Relaxed structures: P6/mmm TaB2(0001) on P-62m Pd2Si(0001)

13 cells of TaB2(0001) on 3 of Pd2Si(0001), with [2-750] along [1-100]; the film is strained by +0.8% and +0.8% in the plane and −0.4% along its normal. The learned potential PET-MAD placed the film on the substrate, for up to three pairs of terminations. DFT then relaxed up to 6 Å on each side of the interface, with the rest of the substrate held and the rest of the film rigid, and the same atoms of each slab alone.

The interface (104 B, 72 Pd, 36 Si and 52 Ta atoms), relaxed in r2SCAN+rVV10:
264
Lattice="0 11.1988 0 -9.6984 -5.5994 0 0 0 40.32" pbc="T T F"
Si -6.466 0.002 7.253
Si 0 0.002 7.253
Si -3.233 5.601 7.253
Pd -7.697 -2.128 7.381
Pd -4.004 0 7.379
Pd -7.698 2.133 7.38
Pd -1.232 2.133 7.38
Pd -4.464 3.471 7.381
Pd -7.237 5.6 7.379
Pd -0.771 5.6 7.379
Pd -4.465 7.732 7.38
Pd -1.231 9.07 7.381
Si -6.466 -3.731 8.836
Si -3.232 -1.864 8.841
Si -3.234 1.868 8.836
Si -6.465 3.735 8.841
Si 0 3.735 8.841
Si -0.001 7.467 8.836
Pd -8.834 -4.1 9.029
Pd -5.6 -1.497 9.029
Pd -8.194 0.002 9.031
Pd -1.729 0.002 9.031
Pd -5.601 1.499 9.029
Pd -8.833 4.103 9.029
Pd -2.368 4.103 9.029
Pd -4.961 5.601 9.031
Pd -2.368 7.099 9.029
Si -6.465 0 10.745
Si 0 0 10.745
Si -3.232 5.599 10.745
Pd -7.744 -2.21 10.759
Pd -3.911 0 10.759
Pd -7.745 2.211 10.76
Pd -1.28 2.211 10.76
Pd -4.511 3.389 10.759
Pd -7.144 5.6 10.759
Pd -0.679 5.6 10.759
Pd -4.512 7.81 10.76
Pd -1.278 8.988 10.759
Pd -8.842 -4.116 12.468
Si -6.466 -3.733 12.468
Si -3.233 -1.866 12.468
Pd -5.609 -1.483 12.468
Pd -8.178 0 12.468
Pd -1.712 0 12.468
Pd -5.609 1.483 12.468
Si -3.233 1.867 12.468
Si -6.466 3.733 12.468
Si 0 3.733 12.468
Pd -8.842 4.116 12.468
Pd -2.377 4.116 12.468
Pd -4.945 5.599 12.468
Pd -2.377 7.082 12.468
Si 0 7.466 12.468
Pd -7.737 -2.203 14.214
Si -6.466 0 14.214
Pd -3.922 0 14.214
Si 0 0 14.214
Pd -7.737 2.203 14.214
Pd -1.272 2.203 14.214
Pd -4.505 3.396 14.214
Pd -7.155 5.599 14.214
Si -3.233 5.599 14.214
Pd -0.689 5.599 14.214
Pd -4.505 7.802 14.214
Pd -1.272 8.996 14.214
Si -0.045 3.716 15.797
Si -6.46 3.778 15.807
Si -3.202 9.302 15.792
Si -6.521 -3.676 15.916
Pd -8.168 -0.018 15.948
Pd -5.632 1.483 15.949
Si -3.26 1.792 15.913
Si -9.621 1.88 15.916
Pd -8.923 -4.101 15.971
Pd -5.603 -1.469 15.952
Pd -1.69 -0.079 15.972
Pd -2.498 4.059 15.963
Pd -8.791 4.175 15.974
Pd -4.939 5.733 15.972
Pd -2.267 7.011 15.965
Pd -7.718 -2.214 17.687
Si -6.468 0.001 17.747
Pd -3.929 0.037 17.687
Si -0.006 0 17.724
Pd -7.769 2.179 17.686
Pd -4.923 3.593 17.662
Pd -0.652 5.115 17.666
Si -3.226 5.601 17.72
Pd -4.108 8.081 17.668
Pd -1.6 2.06 17.79
Pd -7.123 5.953 17.797
Pd -0.989 8.784 17.797
Pd -9.162 -4.042 19.523
Si -6.825 -3.504 19.512
Pd -5.492 -1.425 19.523
Pd -1.634 -0.309 19.522
Pd -8.186 -0.137 19.525
Si -3.258 1.452 19.515
Pd -5.722 1.561 19.521
Si -9.32 2.054 19.517
Pd -2.938 3.919 19.488
Pd -8.621 4.341 19.519
Pd -4.842 6.19 19.485
Pd -1.913 6.693 19.495
Si -0.444 3.782 19.6
Si -6.201 4.094 19.588
Si -3.056 8.917 19.606
Ta -8.682 -2.145 21.722
Ta -3.503 -0.845 21.728
Ta -6.466 0.002 21.749
Ta -1.267 1.339 21.699
Ta -7.21 2.989 21.721
Ta -7.905 6.027 21.697
Ta -0.524 9.431 21.698
Ta -5.671 -3.04 21.776
Ta -9.491 0.835 21.786
Ta -4.225 2.206 21.784
Ta -1.957 4.353 21.834
Ta -4.943 5.118 21.835
Ta -2.796 7.321 21.839
B -9.184 -3.895 23.242
B -1.732 -0.41 23.24
B 0.001 -0.001 23.198
B -8.475 4.302 23.24
B -7.446 -3.458 23.276
B -6.95 -1.732 23.272
B -5.226 -1.28 23.291
B -8.191 -0.433 23.291
B -4.725 0.444 23.276
B -2.979 0.877 23.28
B -7.721 1.283 23.277
B -5.976 1.713 23.294
B -8.966 2.581 23.275
B -2.468 2.587 23.296
B -0.714 3.013 23.288
B -5.494 3.432 23.316
B -3.711 3.871 23.343
B -6.729 4.713 23.284
B -0.223 4.723 23.318
B -3.232 5.598 23.346
B -1.497 6.05 23.342
B -6.221 6.443 23.29
B -4.49 6.877 23.341
B -1.008 7.765 23.293
B -3.978 8.642 23.314
B -2.252 9.072 23.286
Ta -5.724 -3.015 24.944
Ta -8.693 -2.163 24.932
Ta -3.481 -0.852 24.934
Ta -6.465 -0.001 24.937
Ta -9.442 0.865 24.947
Ta -1.232 1.288 24.932
Ta -4.224 2.148 24.949
Ta -7.223 3.011 24.932
Ta -7.967 6.024 24.93
Ta -0.496 9.486 24.928
Ta -1.972 4.309 24.962
Ta -4.977 5.154 24.962
Ta -2.743 7.332 24.962
B -9.2 -3.877 26.584
B -7.459 -3.446 26.584
B -6.962 -1.723 26.584
B -5.221 -1.293 26.584
B -8.205 -0.431 26.584
B -1.739 -0.431 26.584
B -4.723 0.43 26.584
B -2.983 0.861 26.584
B -7.708 1.292 26.584
B -5.967 1.722 26.584
B -8.951 2.584 26.584
B -2.485 2.584 26.584
B -0.745 3.014 26.584
B -5.47 3.445 26.584
B -3.729 3.876 26.584
B -8.454 4.307 26.584
B -6.713 4.737 26.584
B -0.247 4.737 26.584
B -9.697 5.599 26.584
B -3.231 5.599 26.584
B -1.491 6.03 26.584
B -6.215 6.46 26.584
B -4.475 6.891 26.584
B -0.993 7.752 26.584
B -3.977 8.614 26.584
B -2.237 9.045 26.584
Ta -5.718 -3.016 28.233
Ta -8.702 -2.154 28.233
Ta -3.48 -0.862 28.233
Ta -6.464 0 28.233
Ta -9.448 0.861 28.233
Ta -1.242 1.292 28.233
Ta -4.226 2.153 28.233
Ta -7.21 3.014 28.233
Ta -1.988 4.307 28.233
Ta -4.972 5.168 28.233
Ta -7.956 6.03 28.233
Ta -2.734 7.322 28.233
Ta -0.496 9.475 28.233
B -9.2 -3.877 29.864
B -7.46 -3.447 29.864
B -6.962 -1.724 29.864
B -5.222 -1.293 29.864
B -8.206 -0.432 29.864
B -1.74 -0.432 29.864
B -4.724 0.43 29.864
B -2.984 0.86 29.864
B -7.708 1.291 29.864
B -5.968 1.722 29.864
B -8.952 2.583 29.864
B -2.486 2.583 29.864
B -0.745 3.014 29.864
B -5.47 3.445 29.864
B -3.73 3.875 29.864
B -8.454 4.306 29.864
B -6.714 4.737 29.864
B -0.248 4.737 29.864
B -3.232 5.598 29.864
B -1.492 6.029 29.864
B -6.216 6.46 29.864
B -4.476 6.89 29.864
B -0.994 7.752 29.864
B -3.978 8.614 29.864
B -2.237 9.044 29.864
B 0.001 11.197 29.864
Ta -5.718 -3.018 31.489
Ta -8.703 -2.157 31.489
Ta -3.48 -0.865 31.489
Ta -6.465 -0.003 31.489
Ta -9.449 0.858 31.489
Ta -1.242 1.289 31.489
Ta -4.226 2.15 31.489
Ta -7.211 3.012 31.489
Ta -1.988 4.304 31.489
Ta -4.973 5.165 31.489
Ta -7.957 6.027 31.489
Ta -2.734 7.319 31.489
Ta -0.496 9.473 31.489
B -9.199 -3.879 33.106
B -7.458 -3.449 33.106
B -6.961 -1.726 33.106
B -5.22 -1.296 33.106
B -8.204 -0.434 33.106
B -1.739 -0.433 33.106
B -4.723 0.428 33.106
B -2.982 0.858 33.106
B -7.707 1.289 33.106
B -5.966 1.72 33.106
B -8.95 2.581 33.106
B -2.485 2.582 33.106
B -0.744 3.012 33.106
B -5.469 3.443 33.106
B -3.728 3.873 33.106
B -8.453 4.304 33.106
B -6.712 4.735 33.106
B -0.247 4.735 33.106
B -9.696 5.596 33.106
B -3.231 5.597 33.106
B -1.49 6.027 33.106
B -6.215 6.458 33.106
B -4.474 6.888 33.106
B -0.993 7.75 33.106
B -3.977 8.612 33.106
B -2.236 9.042 33.106

The strained slab of P6/mmm TaB2(0001) alone (104 B and 52 Ta atoms), relaxed in r2SCAN+rVV10:
156
Lattice="0 11.1988 0 -9.6984 -5.5994 0 0 0 25.6" pbc="T T F"
Ta -5.723 -3.014 7.169
Ta -8.707 -2.152 7.169
Ta -3.485 -0.86 7.169
Ta -6.469 0.002 7.169
Ta -9.453 0.863 7.169
Ta -1.247 1.294 7.169
Ta -4.231 2.155 7.169
Ta -7.215 3.017 7.169
Ta -1.993 4.309 7.169
Ta -4.977 5.17 7.169
Ta -7.961 6.032 7.169
Ta -2.739 7.324 7.169
Ta -0.501 9.477 7.169
B -9.207 -3.875 8.661
B -7.462 -3.444 8.661
B -6.968 -1.721 8.661
B -5.224 -1.291 8.661
B -8.208 -0.429 8.661
B -1.746 -0.429 8.661
B -0.002 0.001 8.661
B -4.73 0.432 8.661
B -2.986 0.863 8.661
B -7.714 1.294 8.661
B -5.97 1.724 8.661
B -8.954 2.586 8.661
B -2.492 2.586 8.661
B -0.748 3.016 8.661
B -5.476 3.447 8.661
B -3.732 3.878 8.661
B -8.46 4.309 8.661
B -6.716 4.739 8.661
B -0.254 4.74 8.661
B -3.238 5.601 8.661
B -1.494 6.031 8.661
B -6.222 6.463 8.661
B -4.478 6.893 8.661
B -1 7.755 8.661
B -3.984 8.616 8.661
B -2.24 9.046 8.661
Ta -5.723 -3.014 10.329
Ta -8.707 -2.152 10.329
Ta -3.485 -0.86 10.329
Ta -6.469 0.001 10.329
Ta -9.453 0.863 10.329
Ta -1.247 1.294 10.329
Ta -4.231 2.155 10.329
Ta -7.215 3.017 10.329
Ta -1.993 4.309 10.329
Ta -4.977 5.17 10.329
Ta -7.961 6.032 10.329
Ta -2.739 7.324 10.329
Ta -0.501 9.477 10.329
B -9.204 -3.875 11.969
B -7.464 -3.444 11.969
B -6.966 -1.721 11.969
B -5.226 -1.291 11.969
B -8.21 -0.429 11.969
B -1.744 -0.429 11.969
B -0.004 0.001 11.969
B -4.728 0.432 11.969
B -2.988 0.863 11.969
B -7.713 1.294 11.969
B -5.972 1.724 11.969
B -8.956 2.586 11.969
B -2.49 2.586 11.969
B -0.75 3.017 11.969
B -5.474 3.447 11.969
B -3.734 3.878 11.969
B -8.459 4.309 11.969
B -6.718 4.739 11.969
B -0.252 4.739 11.969
B -3.236 5.601 11.969
B -1.496 6.032 11.969
B -6.22 6.462 11.969
B -4.48 6.893 11.969
B -0.998 7.755 11.969
B -3.982 8.616 11.969
B -2.242 9.047 11.969
Ta -5.723 -3.014 13.618
Ta -8.707 -2.152 13.618
Ta -3.485 -0.86 13.618
Ta -6.469 0.001 13.618
Ta -9.453 0.863 13.618
Ta -1.247 1.294 13.618
Ta -4.231 2.155 13.618
Ta -7.215 3.016 13.618
Ta -1.993 4.309 13.618
Ta -4.977 5.17 13.618
Ta -7.961 6.032 13.618
Ta -2.739 7.324 13.618
Ta -0.501 9.477 13.618
B -9.205 -3.875 15.249
B -7.465 -3.445 15.249
B -6.967 -1.722 15.249
B -5.226 -1.291 15.249
B -8.211 -0.43 15.249
B -1.745 -0.43 15.249
B -0.004 0.001 15.249
B -4.729 0.432 15.249
B -2.988 0.862 15.249
B -7.713 1.293 15.249
B -5.973 1.724 15.249
B -8.957 2.585 15.249
B -2.491 2.585 15.249
B -0.75 3.016 15.249
B -5.475 3.447 15.249
B -3.735 3.877 15.249
B -8.459 4.308 15.249
B -6.719 4.739 15.249
B -0.253 4.739 15.249
B -3.237 5.6 15.249
B -1.496 6.031 15.249
B -6.221 6.462 15.249
B -4.481 6.892 15.249
B -0.999 7.754 15.249
B -3.983 8.616 15.249
B -2.242 9.046 15.249
Ta -5.723 -3.016 16.874
Ta -8.707 -2.155 16.874
Ta -3.485 -0.863 16.874
Ta -6.469 -0.001 16.874
Ta -9.454 0.86 16.874
Ta -1.247 1.291 16.874
Ta -4.231 2.152 16.874
Ta -7.216 3.014 16.874
Ta -1.993 4.306 16.874
Ta -4.977 5.167 16.874
Ta -7.962 6.029 16.874
Ta -2.739 7.321 16.874
Ta -0.501 9.475 16.874
B -9.204 -3.877 18.491
B -7.463 -3.447 18.491
B -6.966 -1.724 18.491
B -5.225 -1.293 18.491
B -8.209 -0.432 18.491
B -1.744 -0.431 18.491
B -0.003 -0.001 18.491
B -4.728 0.43 18.491
B -2.987 0.86 18.491
B -7.712 1.291 18.491
B -5.971 1.722 18.491
B -8.955 2.583 18.491
B -2.49 2.584 18.491
B -0.749 3.014 18.491
B -5.474 3.445 18.491
B -3.733 3.875 18.491
B -8.458 4.306 18.491
B -6.717 4.737 18.491
B -0.252 4.737 18.491
B -3.236 5.599 18.491
B -1.495 6.029 18.491
B -6.22 6.46 18.491
B -4.479 6.89 18.491
B -0.998 7.752 18.491
B -3.982 8.614 18.491
B -2.241 9.044 18.491

The interface (104 B, 72 Pd, 36 Si and 52 Ta atoms), relaxed in r2SCAN+rVV10:
264
Lattice="0 11.1988 0 -9.6984 -5.5994 0 0 0 40.32" pbc="T T F"
Pd -8.812 -4.056 7.324
Pd -5.575 -1.54 7.323
Pd -8.248 -0.004 7.325
Pd -1.782 -0.004 7.325
Pd -5.579 1.543 7.324
Pd -8.808 4.059 7.323
Pd -2.342 4.059 7.323
Pd -5.015 5.595 7.325
Pd -2.346 7.143 7.324
Si -6.467 -3.732 7.594
Si -3.235 -1.866 7.62
Si -3.234 1.868 7.594
Si -6.468 3.733 7.62
Si -0.002 3.733 7.62
Si -0.002 7.467 7.594
Si -6.466 0 8.947
Si 0 0 8.947
Si -3.233 5.599 8.947
Pd -7.717 -2.179 9.056
Pd -3.952 0.008 9.054
Pd -7.731 2.173 9.054
Pd -1.265 2.173 9.054
Pd -4.484 3.42 9.056
Pd -7.185 5.607 9.054
Pd -0.719 5.607 9.054
Pd -4.498 7.773 9.054
Pd -1.252 9.019 9.056
Pd -8.848 -4.12 10.771
Si -6.467 -3.731 10.844
Si -9.697 -1.865 10.839
Si -3.232 -1.864 10.839
Pd -5.611 -1.476 10.771
Pd -8.171 0 10.772
Pd -1.705 0 10.772
Pd -5.615 1.479 10.771
Si -3.234 1.868 10.844
Si -6.464 3.735 10.839
Pd -8.844 4.123 10.771
Pd -2.378 4.123 10.771
Pd -4.938 5.599 10.772
Pd -2.382 7.078 10.771
Si -0.001 7.467 10.844
Pd -7.737 -2.203 12.511
Si -6.466 0 12.511
Pd -3.922 0 12.511
Si 0 0 12.511
Pd -7.737 2.203 12.511
Pd -1.272 2.203 12.511
Pd -4.505 3.396 12.511
Pd -7.155 5.599 12.511
Si -3.233 5.599 12.511
Pd -0.689 5.599 12.511
Pd -4.505 7.802 12.511
Pd -1.272 8.996 12.511
Pd -8.842 -4.116 14.257
Si -6.466 -3.733 14.257
Si -3.233 -1.866 14.257
Pd -5.609 -1.483 14.257
Pd -8.178 0 14.257
Pd -1.712 0 14.257
Pd -5.609 1.483 14.257
Si -3.233 1.867 14.257
Si -6.466 3.733 14.257
Si 0 3.733 14.257
Pd -8.842 4.116 14.257
Pd -2.377 4.116 14.257
Pd -4.945 5.599 14.257
Pd -2.377 7.082 14.257
Si 0 7.466 14.257
Pd -0.716 5.515 15.949
Si -9.619 -5.534 16.034
Pd -7.78 -2.209 16.028
Si -6.455 -0.084 16.026
Pd -3.944 -0.025 16.004
Pd -1.154 2.235 16.009
Pd -7.664 2.26 15.951
Pd -4.589 3.412 15.979
Pd -7.145 5.6 16.009
Si -3.263 5.644 16.003
Pd -4.457 7.833 16.005
Pd -1.333 9.056 15.972
Si -0.007 7.485 17.206
Pd -1.685 0.044 17.647
Si -3.284 1.843 17.598
Si -6.427 3.769 17.635
Pd -2.467 4.076 17.613
Si -3.265 9.303 17.593
Si -9.69 -1.938 17.716
Pd -8.239 0.063 17.666
Pd -5.725 1.463 17.748
Pd -5.588 -1.48 17.829
Pd -8.864 4.105 17.772
Pd -4.911 5.676 17.773
Pd -2.246 7.03 17.813
Pd -8.719 -4.126 17.939
Si -6.433 -3.683 18.624
Pd -1.423 2.156 19.433
Pd -7.726 -1.86 19.538
Pd -3.893 0.303 19.49
Pd -4.521 3.242 19.479
Pd -6.996 5.293 19.49
Pd -4.223 7.849 19.503
Si -7.078 0.784 19.631
Pd -9.279 1.973 19.555
Pd -0.839 4.963 19.561
Si -3.29 5.371 19.578
Si -9.693 5.493 19.624
Pd -1.892 9.415 19.607
Ta -5.947 7.646 21.602
Ta -8.924 -2.731 21.651
Ta -3.624 -1.432 21.684
Ta -6.539 -0.565 21.711
Ta -9.526 0.34 21.728
Ta -1.4 0.692 21.686
Ta -4.372 1.608 21.674
Ta -7.336 2.498 21.669
Ta -2.163 3.753 21.66
Ta -5.133 4.663 21.698
Ta -2.825 6.805 21.672
Ta -8.138 5.484 21.794
Ta -0.553 8.917 21.756
B -9.378 -4.42 23.248
B -7.626 -3.983 23.222
B -7.121 -2.287 23.204
B -5.356 -1.863 23.22
B -8.339 -1.003 23.196
B -1.892 -0.993 23.238
B -4.851 -0.123 23.239
B -3.138 0.312 23.226
B -7.807 0.74 23.228
B -6.096 1.187 23.215
B -2.646 2.033 23.207
B -0.925 2.465 23.214
B -5.593 2.922 23.216
B -3.877 3.351 23.211
B -6.84 4.211 23.241
B -0.397 4.179 23.206
B -3.366 5.07 23.216
B -1.615 5.476 23.199
B -6.36 5.942 23.242
B -4.608 6.363 23.184
B -1.106 7.195 23.234
B -4.13 8.056 23.191
B -2.361 8.499 23.22
B -9.051 2.033 23.265
B -8.572 3.758 23.272
B -0.16 10.653 23.281
Ta -8.851 -2.702 24.877
Ta -3.618 -1.421 24.876
Ta -6.603 -0.555 24.872
Ta -9.575 0.307 24.88
Ta -1.4 0.746 24.882
Ta -4.365 1.613 24.882
Ta -7.33 2.47 24.885
Ta -2.129 3.76 24.869
Ta -5.11 4.636 24.879
Ta -8.096 5.484 24.901
Ta -2.871 6.777 24.863
Ta -5.857 7.643 24.872
Ta -0.636 8.925 24.896
B -9.339 -4.424 26.521
B -7.598 -3.993 26.521
B -7.101 -2.27 26.521
B -5.36 -1.839 26.521
B -8.344 -0.978 26.521
B -1.879 -0.978 26.521
B -4.863 -0.116 26.521
B -3.122 0.314 26.521
B -7.847 0.745 26.521
B -6.106 1.176 26.521
B -9.09 2.037 26.521
B -2.624 2.037 26.521
B -0.884 2.468 26.521
B -5.609 2.899 26.521
B -3.868 3.329 26.521
B -8.593 3.76 26.521
B -6.852 4.191 26.521
B -0.386 4.191 26.521
B -3.371 5.052 26.521
B -1.63 5.483 26.521
B -6.355 5.914 26.521
B -4.614 6.344 26.521
B -1.133 7.206 26.521
B -4.117 8.067 26.521
B -2.376 8.498 26.521
B -0.138 10.652 26.521
Ta -8.841 -2.701 28.169
Ta -3.619 -1.409 28.169
Ta -6.603 -0.547 28.169
Ta -9.588 0.314 28.169
Ta -1.381 0.745 28.169
Ta -4.365 1.606 28.169
Ta -7.349 2.468 28.169
Ta -2.127 3.76 28.169
Ta -5.111 4.622 28.169
Ta -8.095 5.483 28.169
Ta -2.873 6.775 28.169
Ta -5.857 7.637 28.169
Ta -0.635 8.929 28.169
B -9.34 -4.424 29.8
B -7.599 -3.994 29.8
B -7.102 -2.27 29.8
B -5.361 -1.84 29.8
B -8.345 -0.979 29.8
B -1.879 -0.978 29.8
B -4.864 -0.117 29.8
B -3.123 0.314 29.8
B -7.848 0.745 29.8
B -6.107 1.175 29.8
B -9.091 2.036 29.8
B -2.625 2.037 29.8
B -0.885 2.467 29.8
B -5.609 2.898 29.8
B -3.869 3.329 29.8
B -8.594 3.76 29.8
B -6.853 4.19 29.8
B -0.387 4.19 29.8
B -3.371 5.052 29.8
B -1.631 5.482 29.8
B -6.356 5.913 29.8
B -4.615 6.344 29.8
B -1.133 7.205 29.8
B -4.117 8.067 29.8
B -2.377 8.497 29.8
B -0.139 10.651 29.8
Ta -8.842 -2.703 31.426
Ta -3.62 -1.411 31.426
Ta -6.604 -0.55 31.426
Ta -9.588 0.312 31.426
Ta -1.381 0.742 31.426
Ta -4.366 1.604 31.426
Ta -7.35 2.465 31.426
Ta -2.127 3.757 31.426
Ta -5.112 4.619 31.426
Ta -8.096 5.48 31.426
Ta -2.873 6.772 31.426
Ta -5.858 7.634 31.426
Ta -0.635 8.926 31.426
B -9.338 -4.426 33.043
B -7.597 -3.996 33.043
B -7.1 -2.272 33.043
B -5.359 -1.842 33.043
B -8.343 -0.981 33.043
B -1.878 -0.98 33.043
B -4.862 -0.119 33.043
B -3.121 0.311 33.043
B -7.847 0.743 33.043
B -6.105 1.173 33.043
B -9.089 2.034 33.043
B -2.624 2.035 33.043
B -0.883 2.465 33.043
B -5.608 2.896 33.043
B -3.867 3.326 33.043
B -8.592 3.758 33.043
B -6.851 4.188 33.043
B -0.386 4.189 33.043
B -3.37 5.05 33.043
B -1.629 5.48 33.043
B -6.354 5.911 33.043
B -4.613 6.342 33.043
B -1.132 7.204 33.043
B -4.116 8.065 33.043
B -2.375 8.495 33.043
B -0.137 10.649 33.043
